Relaxed structures: amorphous SiO2/HfO2 with an oxide layer of 75% Y and 25% Ca

Each slab has the added oxide between SiO2 below and HfO2 above. Learned potentials melted, quenched and relaxed it. DFT then relaxed only its middle, for up to 12 steps.

A slab (Ca2Hf24O107Si24Y6), relaxed in r2SCAN:
163
Lattice="10.5 0 0 0 10.5 0 0 0 29" pbc="T T F"
O 9.89 1.242 5.241
O 2.17 0.05 5.282
O 4.675 0.869 5.307
O 7.197 1.579 5.484
O 4.207 8.718 5.643
O 5.341 3.475 5.762
Si 0.76 0.581 5.934
Si 3.661 10.243 5.912
Si 5.706 1.906 6.027
O 4.379 6.017 6.021
O 2.787 3.875 6.123
Si 8.631 1.666 6.234
Si 4.265 4.461 6.476
Si 4.683 7.5 6.634
O 0.191 9.733 6.641
O 8.65 3.185 6.823
O 0.354 4.46 6.792
O 1.183 1.843 6.859
O 6.298 7.531 6.895
Si 1.56 3.396 7.071
O 8.454 5.859 7.198
Si 9.352 4.511 7.427
O 8.646 0.603 7.477
O 3.704 10.429 7.537
O 5.608 1.663 7.644
Si 7.62 7.162 7.782
O 8.622 8.437 7.779
Si 9.533 9.768 7.784
O 3.813 7.754 7.989
O 4.452 4.374 8.1
Si 4.726 0.668 8.567
O 2.054 3.38 8.616
O 9.582 4.357 9.023
Si 3.592 3.516 9.232
O 7.047 6.677 9.18
O 1.727 6.5 9.295
Si 2.86 7.621 9.271
O 10.187 9.831 9.268
O 3.947 1.872 9.453
O 5.691 10.222 9.461
O 2.184 9.093 9.598
Si 0.776 9.332 10.38
Si 9.367 4.499 10.62
O 3.762 7.234 10.587
O 3.261 4.115 10.686
Si 7.444 6.97 10.691
O 7.517 8.635 10.817
Si 6.531 10.022 10.887
Ca 1.597 2.42 10.965
O 8.78 6.046 11.044
O 8.393 3.342 11.167
O 0.334 4.277 11.249
O 7.338 0.857 11.265
O 0.404 8.095 11.35
O 0.958 0.166 11.357
Y 1.888 5.916 11.363
O 6.266 6.427 11.621
O 5.37 9.627 11.94
Si 7.625 2.24 12.176
Hf 4.85 7.782 12.203
O 6.369 2.976 12.777
Si 0.972 0.287 13.038
O 3.066 7.496 13.106
O 1.182 1.881 13.19
Y 9.727 7.85 13.247
O 8.746 1.819 13.307
O 0.532 5.875 13.329
Ca 6.666 5.064 13.543
O 2.241 9.903 13.543
O 10.254 9.987 13.724
O 7.821 9.153 13.807
O 5.66 7.325 13.958
O 8.142 6.744 14.29
Si 2.566 8.498 14.272
Y 10.236 3.258 14.373
O 2.755 5.085 14.612
Si 7.046 7.927 14.578
Si 1.371 5.902 14.727
Y 8.551 0.373 15.028
O 8.294 3.983 14.954
O 1.333 7.616 14.957
O 3.601 8.964 15.42
O 5.783 4.262 15.613
O 3.679 1.246 15.77
O 10.306 1.645 15.803
O 6.936 1.759 15.754
Y 3.662 3.424 15.764
O 0.495 5.088 15.819
Si 7.144 3.364 15.854
O 6.675 8.494 16.013
Si 3.455 10.286 16.36
O 2.062 10.143 17.233
O 2.04 3.289 17.386
O 7.328 3.525 17.508
O 4.576 10.08 17.575
Hf 0.584 1.592 17.734
O 1.979 6.814 17.697
O 7.271 10.199 17.75
O 10.031 10.184 17.695
O 10.027 3.344 17.837
O 4.65 3.383 17.776
O 7.245 6.635 17.774
O 4.743 6.728 17.778
O 9.989 6.849 17.776
Y 6.036 1.45 17.873
Hf 0.737 5.085 17.93
Hf 6.178 8.397 17.948
Hf 5.983 5.085 18.148
Hf 0.733 8.465 18.076
O 2.176 1.433 19.164
Hf 3.273 3.202 19.239
Hf 3.362 6.776 19.23
Hf 8.627 10.283 19.242
Hf 8.638 3.29 19.292
Hf 8.62 6.727 19.28
Hf 3.378 10.26 19.339
O 7.537 1.603 19.422
O 2.223 4.957 19.376
O 7.531 8.474 19.499
O 2.193 8.601 19.466
O 10.037 1.494 19.614
O 7.437 4.95 19.597
O 4.666 1.452 19.701
O 4.724 5.042 19.749
O 10.016 5.069 19.694
O 10.042 8.531 19.723
O 4.754 8.56 19.682
O 3.608 3.265 21.379
O 8.859 3.258 21.375
O 3.601 6.774 21.383
O 8.853 6.768 21.376
O 3.599 10.272 21.38
O 8.849 10.269 21.374
O 0.886 3.266 21.567
O 6.136 3.267 21.567
O 0.879 6.768 21.575
O 6.128 6.769 21.577
O 0.877 10.269 21.574
O 6.127 10.267 21.576
Hf 5.015 1.519 21.863
Hf 10.265 1.518 21.86
Hf 5.019 5.016 21.864
Hf 10.27 5.014 21.858
Hf 5.012 8.52 21.868
Hf 10.264 8.519 21.86
Hf 2.352 3.266 22.962
Hf 7.603 3.263 22.959
Hf 2.35 6.768 22.965
Hf 7.603 6.766 22.961
Hf 2.348 10.27 22.964
Hf 7.6 10.267 22.96
O 3.643 1.519 23.337
O 8.893 1.513 23.333
O 3.647 5.017 23.333
O 8.898 5.013 23.327
O 3.641 8.524 23.34
O 8.893 8.518 23.331
O 1.201 1.522 23.389
O 6.453 1.52 23.388
O 1.206 5.016 23.388
O 6.458 5.014 23.388
O 1.201 8.519 23.388
O 6.454 8.518 23.391

A slab (Ca2Hf24O107Si24Y6), relaxed in r2SCAN:
163
Lattice="10.5 0 0 0 10.5 0 0 0 29" pbc="T T F"
O 2.688 8.373 5.179
O 5.634 8.903 5.219
O 8.114 7.74 5.277
O 8.917 5.226 5.512
O 0.233 7.231 5.501
O 9.83 2.774 5.724
O 2.514 5.866 5.849
O 7.098 3.295 5.928
Si 9.237 6.753 5.939
Si 4.132 8.754 5.881
O 1.936 1.716 6
Si 1.753 7.309 6.027
Si 7.04 8.724 6.023
O 4.581 2.198 6.189
Si 8.638 3.799 6.225
O 4.945 4.82 6.17
O 7.721 10.191 6.242
O 3.812 10.216 6.489
O 10.269 0.332 6.596
Si 0.407 1.832 6.551
Si 5.612 3.394 6.593
Si 3.354 1.25 6.701
Si 3.883 5.871 6.745
O 4.424 7.41 6.769
Si 8.854 0.055 7.355
O 6.888 8.104 7.545
O 9.16 6.843 7.562
O 1.863 7.658 7.646
O 8.757 3.938 7.852
O 0.353 2.418 8.089
O 8.46 1.379 8.205
O 5.71 3.415 8.197
O 3.043 1.366 8.269
O 3.432 5.638 8.3
Si 8.254 7.881 8.417
O 9.001 9.326 8.399
Si 9.342 2.672 8.683
Si 2.546 6.866 8.924
Si 3.76 1.071 9.705
O 5.176 0.211 9.761
Si 5.692 3.226 9.781
O 1.245 6.479 9.823
O 3.402 7.894 9.85
O 7.922 7.543 9.955
O 6.831 2.149 10.195
O 4.256 2.566 10.252
O 9.532 2.712 10.266
O 5.819 4.624 10.54
Si 6.48 0.63 10.741
O 2.628 0.753 10.788
O 7.848 10.127 10.763
Ca 0.34 0.851 10.85
O 10.092 8.408 11.062
Si 8.43 8.56 11.146
Si 0.56 6.995 11.246
Si 3.478 7.81 11.479
O 4.537 6.617 11.812
O 10.204 5.862 11.894
Si 5.25 5.14 12.001
O 1.979 7.41 12.071
O 4.032 9.164 12.139
O 6.075 0.813 12.267
Ca 8.779 4.299 12.282
Y 3.352 2.152 12.506
O 7.755 8.314 12.582
O 1.097 2.143 12.716
O 4.247 4.078 12.661
O 6.612 5.488 12.801
O 10.105 0.01 13.125
O 8.986 2.243 13.516
Si 10.428 1.515 13.617
Y 7.638 10.484 13.604
Si 4.059 9.686 13.745
Hf 6.266 7.25 13.888
O 3.959 0.798 14.061
O 5.577 9.218 14.193
O 2.706 9.027 14.315
O 10.478 7.489 14.427
O 8.93 4.586 14.638
O 4.584 6.55 14.599
Y 2.312 6.773 14.748
O 0.24 1.523 15.22
Y 0.456 9.415 15.278
O 7.223 6.679 15.434
O 8.518 9.538 15.428
O 7.35 1.284 15.585
Hf 9.348 6.394 15.57
Hf 8.722 2.951 15.675
O 0.602 5.4 16.071
O 1.775 7.983 16.358
O 3.05 5.333 16.511
Y 5.012 1.355 16.581
Y 5.292 5.66 16.582
Si 7.814 10.433 16.608
O 3.006 2.287 16.869
O 7.444 3.777 16.896
Hf 1.161 1.84 17.128
O 9.962 3.071 17.193
O 6.379 10.071 17.213
Si 1.648 5.388 17.307
O 9.398 7.25 17.334
O 1.103 10.354 17.286
O 8.98 0.323 17.635
O 5.039 3.609 17.579
O 4.362 7.374 17.617
O 3.906 10.294 17.67
Hf 2.655 8.73 17.972
O 1.523 3.978 18.231
O 1.406 6.476 18.469
O 6.028 1.633 18.712
Hf 6.835 3.486 18.747
Hf 3.48 3.499 18.825
O 6.364 5.511 18.759
O 0.666 1.702 19.146
Hf 10.278 10.324 19.148
Hf 10.108 7.178 19.165
Hf 5.278 10.269 19.233
Hf 10.125 3.491 19.258
O 1.025 8.801 19.273
Hf 5.237 7.052 19.375
O 6.334 8.672 19.52
O 8.506 2.428 19.557
O 9.253 5.294 19.586
O 3.726 5.295 19.701
O 9.024 8.843 19.731
O 3.527 1.829 19.757
O 3.739 8.763 19.752
O 4.862 0.082 21.345
O 10.111 0.084 21.344
O 4.857 3.592 21.342
O 10.108 3.584 21.345
O 4.863 7.085 21.342
O 10.112 7.087 21.342
O 2.335 0.086 21.54
O 7.585 0.085 21.536
O 2.332 3.585 21.54
O 7.582 3.586 21.539
O 2.338 7.088 21.534
O 7.587 7.087 21.541
Hf 3.448 1.836 21.829
Hf 8.699 1.836 21.828
Hf 3.45 5.337 21.826
Hf 8.699 5.336 21.828
Hf 3.454 8.837 21.828
Hf 8.703 8.836 21.829
Hf 0.866 0.083 22.928
Hf 6.119 0.084 22.926
Hf 0.862 3.584 22.928
Hf 6.111 3.586 22.926
Hf 0.869 7.086 22.924
Hf 6.116 7.086 22.928
O 4.822 1.841 23.297
O 10.071 1.837 23.301
O 2.012 5.336 23.349
O 4.819 5.339 23.303
O 10.072 5.339 23.299
O 4.827 8.835 23.302
O 10.078 8.837 23.302
O 2.012 1.835 23.355
O 7.262 1.834 23.351
O 7.261 5.335 23.352
O 2.018 8.834 23.351
O 7.268 8.837 23.354

A slab (Ca2Hf24O107Si24Y6), relaxed in r2SCAN:
163
Lattice="10.5 0 0 0 10.5 0 0 0 29" pbc="T T F"
O 8.064 9.692 5.103
O 6.904 7.275 5.344
O 8.141 2.042 5.544
O 1.685 6.778 5.614
O 9.667 7.594 5.619
O 1.143 9.414 5.608
O 4.306 6.373 5.741
Si 8.178 8.204 5.808
O 1.596 1.596 5.922
O 2.412 4.269 5.982
Si 8.206 0.493 6.098
Si 0.683 7.931 6.142
O 10.346 3.455 6.297
Si 2.838 5.842 6.268
Si 5.647 7.048 6.397
Si 0.858 0.258 6.49
O 9.749 0.4 6.612
Si 1.409 3.101 6.555
Si 8.802 3.103 6.621
O 8.108 4.556 6.796
O 5.395 8.51 7.126
O 6.993 0.261 7.193
O 7.948 8.412 7.429
O 6.148 6.028 7.545
O 0.767 7.976 7.772
O 2.857 6.079 7.862
Si 6.639 9.309 7.861
O 8.52 2.298 8.018
O 1.36 10.481 8.013
O 1.627 2.932 8.142
Si 7.375 5.182 8.113
Si 0.899 9.18 8.863
O 6.852 3.969 9.047
O 8.443 6.04 8.971
Si 7.85 2.761 9.43
Si 3.165 6.256 9.424
O 6.226 9.28 9.409
Si 2.338 3.259 9.633
O 4.426 7.258 9.669
O 3.243 4.638 9.859
O 3.189 1.953 10.018
O 9.25 3.314 9.983
O 1.937 6.932 10.214
Si 4.957 8.688 10.331
O 0.533 9.432 10.336
O 3.771 9.859 10.269
O 7.177 1.79 10.473
Si 8.617 6.284 10.579
O 9.07 7.846 10.709
O 1.208 3.547 10.825
Si 3.676 0.801 11.096
Si 10.141 3.852 11.128
O 10.055 5.493 11.062
O 7.387 5.811 11.399
Si 10.149 8.708 11.571
O 5.09 1.144 11.755
O 5.476 8.456 11.798
Si 6.527 1.921 12.047
Y 1.543 6.069 12.159
O 2.558 0.736 12.27
O 9.374 9.875 12.269
O 9.65 3.3 12.545
O 6.373 3.406 12.594
O 0.589 7.858 12.558
Y 7.283 9.045 12.806
O 7.427 0.926 12.943
Y 6.722 5.443 13.499
O 8.334 7.212 13.495
O 0.232 5.348 13.744
Si 2.765 0.962 13.905
Y 9.523 0.794 14.013
Si 9.747 4.097 14.025
O 3.449 2.382 14.232
O 1.287 0.906 14.636
O 3.502 10.178 14.556
O 8.387 4.635 14.666
Hf 9.877 7.263 14.725
O 5.458 6.904 14.788
O 10.167 2.847 14.896
O 7.31 9.377 14.86
O 10.183 9.211 14.96
O 1.34 6.955 15.523
O 5.574 4.551 15.623
O 5.874 1.595 15.684
Y 5.427 9.928 15.778
Hf 4.5 2.852 15.926
O 8.836 0.938 16.003
O 1.722 4.203 16.059
Si 5.103 6.073 16.129
Y 1.819 9.382 16.053
Hf 0.979 2.249 16.417
Ca 7.915 2.986 16.497
Si 1.904 5.743 16.491
O 3.51 5.964 16.496
O 9.144 7.411 16.558
Hf 8.488 9.578 16.55
O 2.98 1.883 16.966
O 3.894 8.963 16.988
O 0.87 0.456 17.376
O 5.808 6.454 17.524
O 6.788 9.78 17.478
O 10.09 2.957 17.626
O 1.04 5.892 17.928
O 5.099 2.84 17.988
O 1.524 8.519 18.07
O 9.399 9.367 18.385
Hf 9.894 7.334 18.525
O 7.813 4.061 18.729
Hf 3.531 8.596 18.836
Hf 3.499 1.909 18.95
O 2.587 3.603 19.311
O 3.182 6.726 19.346
O 8.12 7.042 19.275
Hf 0.722 10.071 19.295
O 2.78 10.487 19.339
O 7.905 1.654 19.533
Hf 9.474 2.993 19.46
Hf 6.266 6.464 19.473
Hf 6.363 2.96 19.605
Ca 7.358 9.936 19.652
Hf 1.883 5.358 19.768
O 5.342 8.22 19.933
O 0.011 1.288 20.066
O 5.095 1.353 20.089
O 5.45 4.734 20.132
O 10.415 4.754 20.09
O 0.171 8.185 20.159
O 1.319 2.947 21.752
O 6.574 2.943 21.76
O 1.323 6.442 21.751
O 6.574 6.437 21.756
O 1.319 9.94 21.751
O 6.568 9.946 21.758
O 4.044 2.943 21.945
O 9.295 6.446 21.948
O 9.289 9.943 21.943
O 9.295 2.947 21.956
O 4.047 6.443 21.953
O 4.043 9.946 21.953
Hf 5.159 1.195 22.243
Hf 10.404 1.193 22.231
Hf 5.161 4.692 22.239
Hf 10.41 4.697 22.237
Hf 5.157 8.194 22.239
Hf 10.408 8.197 22.233
Hf 2.571 2.942 23.335
Hf 7.822 2.944 23.346
Hf 2.571 6.442 23.339
Hf 7.824 6.443 23.341
Hf 2.568 9.943 23.338
Hf 7.822 9.942 23.34
O 1.272 1.193 23.704
O 6.525 1.197 23.719
O 1.273 4.698 23.714
O 6.525 4.693 23.718
O 1.276 8.195 23.708
O 6.528 8.193 23.71
O 3.713 1.197 23.764
O 8.967 1.189 23.759
O 3.715 4.689 23.759
O 8.969 4.698 23.764
O 3.717 8.192 23.764
O 8.97 8.196 23.761

A slab (Ca2Hf24O107Si24Y6), relaxed in r2SCAN:
163
Lattice="10.5 0 0 0 10.5 0 0 0 29" pbc="T T F"
O 3.106 8.949 5.165
O 0.48 10.253 5.194
O 5.95 8.423 5.317
O 4.925 0.256 5.646
Si 4.584 9.181 5.843
O 8.492 9.428 5.753
O 8.967 1.576 5.895
Si 1.683 9.349 5.888
O 7.892 6.78 5.992
Si 9.61 0.079 6.073
Si 7.364 8.308 6.161
O 0.907 7.991 6.282
O 6.48 2.259 6.409
O 8.209 4.13 6.585
O 10.202 5.732 6.704
Si 5.309 1.259 6.85
Si 8.014 2.541 6.817
Si 8.597 5.654 6.935
O 3.987 2.076 7.219
O 2.145 10.183 7.2
Si 0.682 6.831 7.36
O 4.511 8.769 7.437
O 10.131 0.107 7.63
O 2.105 6.207 7.732
O 7.072 8.589 7.744
O 5.833 0.377 8.113
Si 1.116 0.447 8.194
O 1.533 2.036 8.178
O 8.243 2.182 8.389
Si 3.064 2.583 8.417
Si 5.747 9.278 8.383
O 3.358 4.165 8.484
O 8.265 6.064 8.485
O 0.012 7.313 8.765
Si 2.675 5.5 9.052
Si 9.13 6.876 9.645
O 1.232 10.179 9.556
O 3.793 6.415 9.81
O 3.485 1.914 9.899
O 5.812 8.989 9.935
Si 8.214 2.078 10.02
O 1.427 5.181 10.014
O 7.356 0.751 10.422
O 8.723 8.19 10.543
O 7.481 3.429 10.558
O 9.021 5.641 10.735
O 9.63 2.009 10.89
O 2.292 8.142 10.956
Si 1.467 9.522 10.966
Si 6.352 10.112 10.985
Si 3.436 7.045 11.277
O 4.927 0.23 11.444
Si 3.619 1.201 11.356
Si 8.083 4.587 11.537
Si 1.452 5.04 11.624
O 2.345 0.199 11.723
O 0.094 9.334 11.747
O 1.123 3.509 11.915
O 2.945 5.6 12.046
Si 8.91 8.941 12.11
O 7.119 9.334 12.185
Si 10.234 2.72 12.292
O 0.514 6.101 12.329
O 4.504 7.556 12.316
O 6.963 5.197 12.508
O 3.815 2.2 12.618
O 9.104 3.867 12.628
O 9.123 7.605 13.102
O 9.056 10.138 13.301
Ca 4.837 5.31 13.395
O 0.13 1.862 13.573
Si 0.113 7.028 13.585
O 1.243 8.101 13.946
Y 4.944 9.017 13.935
O 5.642 0.787 13.987
Y 0.938 10.321 13.96
Si 4.166 1.548 14.145
O 3.212 0.239 14.357
Y 8.053 5.899 14.367
O 6.219 7.176 14.432
Hf 7.593 0.461 14.461
O 10.241 6.128 14.859
O 8.212 2.114 15.102
O 4.115 2.749 15.181
O 3.894 5.653 15.455
O 4.038 8.332 15.733
Ca 2.014 7.066 15.87
O 7.223 9.77 15.894
O 0.232 10.47 15.921
Y 10.082 2.061 16.107
O 7.018 5.26 16.073
Hf 5.41 6.758 16.22
O 1.202 3.491 16.721
Y 3.343 4.003 16.855
O 5.823 8.174 17.632
O 1.797 8.45 17.582
Y 3.735 9.67 17.631
O 9.069 3.404 17.739
O 5.575 0.472 17.845
O 1.966 0.617 17.841
O 9.061 0.747 17.8
O 1.969 5.755 17.791
O 9.062 8.664 17.813
O 5.399 5.557 17.937
O 9.108 5.917 17.911
Hf 7.406 4.731 18.035
Hf 7.296 9.706 18.02
Hf 0.281 9.792 18.047
Hf 0.245 4.636 18.182
O 3.76 2.839 18.71
O 6.98 3.034 19.068
O 3.795 8.294 19.296
Hf 5.426 1.722 19.367
Hf 2.082 1.787 19.409
Hf 8.967 1.954 19.354
O 0.428 3.06 19.43
Hf 5.429 7.044 19.436
Hf 2.079 7.136 19.364
Hf 9.055 7.33 19.419
O 0.333 8.348 19.613
O 7.26 8.346 19.611
O 0.215 0.553 19.803
O 7.33 0.582 19.798
O 7.295 5.779 19.795
O 3.747 0.566 19.903
O 0.311 5.805 19.875
O 3.735 5.888 19.954
O 2.019 1.715 21.505
O 5.521 1.714 21.509
O 9.021 1.715 21.509
O 2.022 6.966 21.515
O 5.521 6.962 21.512
O 9.024 6.966 21.511
O 2.024 4.439 21.704
O 5.523 4.436 21.706
O 9.024 4.439 21.709
O 2.024 9.687 21.707
O 5.524 9.686 21.703
O 9.022 9.687 21.705
Hf 0.272 0.302 21.99
Hf 3.775 0.3 21.989
Hf 7.274 0.302 21.992
Hf 0.273 5.554 21.996
Hf 3.774 5.553 21.994
Hf 7.274 5.551 21.994
Hf 2.023 2.964 23.091
Hf 5.522 2.964 23.095
Hf 9.023 2.964 23.095
Hf 2.022 8.216 23.099
Hf 5.523 8.215 23.096
Hf 9.022 8.215 23.096
O 0.273 1.669 23.462
O 3.773 1.668 23.46
O 7.274 1.668 23.466
O 0.276 4.109 23.519
O 3.773 4.11 23.519
O 7.272 4.109 23.521
O 0.272 6.92 23.47
O 3.774 6.919 23.468
O 7.273 6.919 23.465
O 0.272 9.363 23.519
O 3.774 9.361 23.52
O 7.271 9.36 23.52

A slab (Ca2Hf24O107Si24Y6), relaxed in r2SCAN:
163
Lattice="10.5 0 0 0 10.5 0 0 0 29" pbc="T T F"
O 5.563 3.87 5.177
O 8.309 4.967 5.191
O 2.836 3.386 5.411
O 0.028 6.51 5.45
O 0.514 9.245 5.566
O 0.252 3.848 5.674
O 1.137 1.319 5.868
Si 7.028 4.199 5.878
Si 9.777 5.136 5.912
O 6.629 0.207 6.071
O 9.182 0.542 6.09
O 7.637 2.713 6.087
Si 1.472 2.885 6.147
Si 4.324 3.213 6.053
O 4.456 1.588 6.181
O 4.326 9.26 6.23
Si 0.607 7.782 6.28
Si 0.201 0.11 6.401
Si 5.103 0.162 6.623
Si 7.81 1.194 6.586
O 2.194 7.564 6.598
O 6.644 5.121 7.174
Si 3.623 8.075 7.169
O 4.559 6.758 7.383
O 4.365 4.037 7.475
O 9.522 5.233 7.5
O 10.154 7.907 7.604
O 1.792 2.909 7.739
Si 5.218 5.362 7.942
O 0.399 10.289 8.023
O 5.194 0.178 8.23
O 7.838 1.337 8.188
O 3.38 8.829 8.595
Si 10.381 8.952 8.836
O 9.475 3.062 8.948
Si 9.621 4.658 8.962
Si 1.735 3.594 9.226
Si 4.375 9.828 9.349
O 0.675 4.835 9.383
Si 8.347 2.067 9.482
O 5.69 5.454 9.482
O 9.073 9.194 9.767
O 8.484 5.274 9.887
O 3.025 4.309 9.977
O 0.99 8.492 9.964
O 7.073 2.829 10.08
O 1.304 2.382 10.243
O 5.121 8.665 10.155
O 3.774 0.43 10.36
Si 7.009 5.62 10.444
O 8.971 1.1 10.586
O 7.188 7.183 10.755
Si 8.609 10.103 11.048
O 2.323 6.586 11.207
Si 6.264 8.398 11.201
O 6.993 9.86 11.171
O 4.898 2.653 11.415
Si 2.805 5.066 11.433
Si 1.258 7.824 11.457
Si 6.46 3.086 11.554
Si 4.123 1.273 11.693
Si 1.386 2.532 11.836
O 6.691 4.699 11.757
O 1.694 4.09 12.232
O 10.407 7.391 12.181
O 2.671 1.673 12.385
O 3.924 5.142 12.589
O 2.024 8.76 12.61
O 8.947 9.932 12.616
O 0.132 2.041 12.7
O 7.179 2.221 12.692
O 5.81 8.178 12.707
O 4.771 0.413 12.853
Ca 3.856 7.314 13.392
Y 6.679 10.067 13.664
Y 10.248 8.725 13.876
Ca 2.955 10.325 14.076
Si 0.252 1.617 14.276
Y 3.108 4.109 14.447
O 0.756 0.112 14.536
Y 7.652 3.014 14.602
O 1.56 2.462 14.915
O 2.034 5.815 14.924
O 5.288 3.562 15.045
O 4.679 9.182 14.959
O 9.447 1.995 15.09
O 7.791 5.207 15.221
O 6.703 1.066 15.28
O 8.089 9.112 15.273
O 4.507 6.545 15.44
O 0.207 7.86 15.805
Hf 5.982 5.32 15.925
Hf 1.607 6.701 16.567
Y 5.162 2.013 16.748
Y 8.736 7.175 16.729
Hf 4.93 8.266 16.658
Hf 7.781 0.001 16.807
Hf 1.647 1.832 16.931
O 3.082 3.352 16.908
O 3.128 0.56 17.015
O 6.508 6.941 17.105
O 10.485 5.697 17.274
O 6.062 9.817 17.326
O 3.027 8.174 17.414
O 10.399 1.081 17.585
O 7.207 1.92 17.57
O 5.913 4.303 17.605
O 9.066 9.143 17.862
O 2.738 5.756 18.131
O 2.069 2.082 18.907
Hf 2.986 3.977 18.918
O 8.365 6.385 18.901
O 4.896 1.609 19.036
Hf 10.038 10.378 19.041
Hf 6.459 5.573 19.107
Hf 3.241 0.401 19.182
Hf 10.29 5.788 19.268
O 4.937 6.84 19.253
Hf 3.093 7.492 19.377
O 8.184 0.506 19.503
Hf 6.886 2.005 19.525
O 1.024 7.234 19.456
O 1.413 9.828 19.645
O 7.812 3.853 19.742
O 4.254 9.293 19.706
O 4.748 4.222 19.816
O 1.127 4.326 19.763
O 2.92 0.363 21.346
O 6.425 0.36 21.346
O 9.924 0.364 21.347
O 2.929 5.613 21.36
O 6.428 5.612 21.36
O 9.931 5.617 21.366
O 6.427 3.085 21.548
O 2.929 8.333 21.543
O 6.427 8.331 21.544
O 2.924 3.086 21.551
O 9.927 3.09 21.555
O 9.928 8.336 21.552
Hf 1.177 4.204 21.847
Hf 4.677 4.201 21.84
Hf 8.177 4.204 21.845
Hf 4.678 9.45 21.826
Hf 8.176 9.449 21.83
Hf 1.179 9.451 21.828
Hf 2.924 1.611 22.934
Hf 6.425 1.611 22.933
Hf 9.924 1.611 22.936
Hf 2.93 6.867 22.941
Hf 6.428 6.865 22.942
Hf 9.93 6.868 22.948
O 1.172 0.317 23.303
O 4.675 0.318 23.298
O 8.174 0.317 23.302
O 1.185 5.571 23.323
O 4.68 5.57 23.315
O 8.178 5.57 23.32
O 1.175 2.758 23.369
O 4.675 2.759 23.363
O 8.174 2.759 23.367
O 1.182 8.014 23.362
O 4.678 8.015 23.362
O 8.176 8.013 23.363

A slab (Ca2Hf24O107Si24Y6), relaxed in r2SCAN:
163
Lattice="10.5 0 0 0 10.5 0 0 0 29" pbc="T T F"
O 8.124 0.929 5.169
O 7.974 6.078 5.313
O 0.269 1.223 5.441
O 9.106 3.44 5.37
O 7.489 8.835 5.386
O 5.513 0.102 5.482
Si 9.298 1.867 5.807
Si 7.098 10.354 5.831
O 2.879 0.58 5.981
O 4.642 2.486 6.074
Si 8.251 4.642 6.091
O 5.643 7.14 6.106
Si 7.268 7.373 6.066
O 1.047 9.253 6.246
O 6.774 4.021 6.291
O 4.247 4.987 6.328
Si 1.318 0.357 6.362
Si 4.408 0.924 6.365
O 2.831 7.26 6.425
Si 4.265 6.544 6.748
Si 5.257 3.793 6.76
Si 1.547 7.996 7.152
O 7.22 0.104 7.443
O 9.171 1.807 7.427
O 0.276 7.023 7.434
O 9.016 5.047 7.481
O 8.074 7.434 7.5
O 1.049 0.831 7.898
O 4.71 0.629 7.956
Si 9.333 6.546 8.055
O 5.75 8.758 8.259
O 5.366 3.629 8.373
O 4.401 6.579 8.37
Si 6.03 10.327 8.496
Si 10.263 1.562 8.58
O 2.059 8.61 8.559
O 2.837 3.448 8.933
O 0.33 2.897 9.256
Si 5.105 7.701 9.357
Si 4.331 3.376 9.566
O 9.272 6.604 9.636
O 9.443 0.832 9.765
Si 1.581 3.602 9.951
O 1.032 5.114 10.144
O 6.244 10.45 10.078
O 4.551 1.925 10.223
Si 2.373 8.673 10.165
O 3.95 8.384 10.27
O 7.146 2.237 10.546
O 6.185 7.216 10.486
O 4.472 4.404 10.823
O 1.388 7.54 10.769
Si 5.856 1.304 10.901
Ca 9.509 9.048 10.936
Si 8.639 1.68 10.988
O 1.96 9.925 11.106
Y 8.885 5.166 11.213
O 2.197 3.254 11.424
Si 1.318 6.089 11.431
O 9.331 3.012 11.556
O 8.456 0.419 11.967
Si 3.37 4.248 12.034
Si 6.825 7.16 12.015
O 8.412 7.471 12.008
O 2.699 5.73 12.182
O 5.469 1.038 12.435
O 6.922 5.574 12.448
O 0.065 5.883 12.416
O 0.618 1.04 12.653
Si 1.326 10.103 12.693
O 0.181 8.928 12.833
O 6.187 8.228 13.063
O 3.932 3.754 13.427
O 7.355 2.534 13.523
Y 9.368 1.275 13.765
Si 6.218 1.429 13.811
O 2.309 9.996 13.972
Y 9.748 7.247 14.095
O 7.073 0.109 14.29
Si 6.737 8.979 14.43
Y 7.04 4.487 14.455
O 5.248 1.931 15.025
O 8.107 8.366 14.993
O 8.939 5.239 15.098
O 10.318 0.226 15.351
Hf 3.567 3.483 15.392
O 5.544 8.951 15.474
O 5.3 5.083 15.621
Hf 1.716 0.041 15.833
O 2.368 1.942 15.815
O 0.346 7.759 15.901
O 2.272 4.88 16.028
O 7.522 2.99 16.231
O 2.925 8.594 16.5
Hf 1.799 6.864 16.827
Hf 6.087 1.84 17.012
Ca 9.247 9.331 16.969
Y 9.144 4.221 17.134
O 4.46 3.345 17.325
Hf 4.753 8.881 17.253
O 4.469 0.388 17.602
Hf 5.439 5.198 17.571
O 7.242 0.261 17.654
O 0.757 10.441 17.722
O 0.375 5.568 17.848
O 3.581 5.993 17.903
O 7.425 5.239 17.988
O 5.988 7.358 17.964
O 0.043 2.811 18.301
Y 2.032 3.9 18.263
O 6.584 2.556 18.836
O 1.678 7.588 18.78
O 8.995 7.753 18.993
O 2.482 2.016 19.174
O 3.993 8.78 19.204
Hf 0.546 1.077 19.284
Hf 3.702 0.427 19.525
Hf 7.395 6.578 19.475
Hf 7.318 0.933 19.575
Hf 0.096 6.619 19.573
Hf 3.532 6.905 19.682
O 5.42 5.717 19.923
O 9.194 0.325 19.952
O 5.63 0.068 20.139
O 2.023 5.369 20.081
O 9.004 5.383 20.091
O 1.947 10.272 20.162
O 0.29 1.302 21.714
O 3.79 1.31 21.71
O 7.29 1.31 21.712
O 0.294 6.552 21.717
O 3.791 6.561 21.715
O 7.29 6.562 21.718
O 0.293 4.027 21.908
O 3.791 4.035 21.911
O 7.295 4.036 21.905
O 0.291 9.276 21.899
O 3.792 9.283 21.912
O 7.29 9.283 21.911
Hf 2.041 5.148 22.2
Hf 5.543 5.152 22.196
Hf 9.045 5.15 22.199
Hf 2.04 10.397 22.192
Hf 5.541 10.4 22.198
Hf 9.042 10.399 22.193
Hf 0.291 2.559 23.299
Hf 3.79 2.562 23.296
Hf 7.291 2.566 23.295
Hf 0.291 7.814 23.297
Hf 3.79 7.812 23.301
Hf 7.291 7.815 23.302
O 2.04 1.267 23.664
O 5.538 1.272 23.667
O 9.04 1.269 23.666
O 2.039 3.709 23.728
O 5.544 3.712 23.72
O 9.041 3.711 23.725
O 2.044 6.519 23.671
O 5.539 6.521 23.67
O 9.041 6.521 23.67
O 2.036 8.961 23.723
O 5.542 8.963 23.729
O 9.045 8.963 23.721
